Relaxed structures: PtIn2 with Au on 1 of 7 Pt sites and Pb on 6 of 14 In sites

The cell and atoms relaxed within their starting symmetry. The learned potential PET-MAD chose the sites of any additives.

The crystal (AuIn8Pb6Pt6), relaxed in r2SCAN:
21
Lattice="8.0679 -0.0032 -0.0072 -1.3478 7.9501 -0.0035 -1.3509 -1.594 7.8098" pbc="T T T"
Pb 6.652 2.544 0.299
In 3.93 7.442 0.877
Pt 4.047 2.072 1.156
In 2.735 4.531 1.394
Pb 1.362 1.618 1.983
Pt 0.032 4.104 2.326
Pb -1.356 6.537 2.565
In 5.35 3.629 3.096
Pt 3.95 6.104 3.316
In 4.034 0.682 3.614
In 1.38 5.67 4.183
Pt 1.439 0.267 4.491
In 0.03 2.76 4.737
Pb 6.701 -0.171 5.24
Pt 5.339 2.318 5.489
In 3.959 4.717 5.759
In 2.696 1.847 6.392
Pt 1.412 4.26 6.683
Pb 1.423 -1.126 6.939
Pb -1.294 3.797 7.503
Au 5.239 6.28 7.749
